Relaxed surfaces of YSb (Fm-3m)

Miller indices refer to the conventional cell with roughly a = 6.1 Å. A slab's termination, or an adsorbate's site, needn't be the most stable one. Unless it was free, the lattice is the bulk crystal's, which may come from another functional.

A (100) slab (5 Sb and 5 Y atoms), relaxed in PBEsol:
10
Lattice="4.3253 0 0 0 4.3253 0 0 0 27.5337" pbc="T T F"
Sb 2.163 2.163 7.534
Y 0 0 7.761
Sb 0 0 10.732
Y 2.163 2.163 10.689
Y 0 0 13.767
Sb 2.163 2.163 13.767
Sb 0 0 16.802
Y 2.163 2.163 16.845
Y 0 0 19.772
Sb 2.163 2.163 20
